Relaxed surfaces of TaTi6Re2 (I4/mmm)

Miller indices refer to the conventional cell with roughly a = 3.1 Å, c = 30.1 Å. A slab's termination, or an adsorbate's site, needn't be the most stable one. Unless it was free, the lattice is the bulk crystal's, which may come from another functional.

A (001) slab (4 Re, 2 Ta and 12 Ti atoms), relaxed in r2SCAN with the first 6 atoms held:
18
Lattice="4.4313 0 0 0 4.3877 0 0 0 28.2809" pbc="T T F"
Re 2.216 0 12.596
Re 0 2.194 12.596
Ti 0 0 14.103
Ti 2.216 2.194 14.103
Ta 2.216 0 15.979
Ta 0 2.194 15.979
Ti 0 0 7.568
Ti 2.216 2.194 7.568
Ti 2.216 0 9.233
Ti 0 2.194 9.233
Ti 0 0 11.131
Ti 2.216 2.194 11.131
Ti 0 0 17.827
Ti 2.216 2.194 17.827
Re 2.216 0 19.396
Re 0 2.194 19.396
Ti 0 0 20.77
Ti 2.216 2.194 20.77
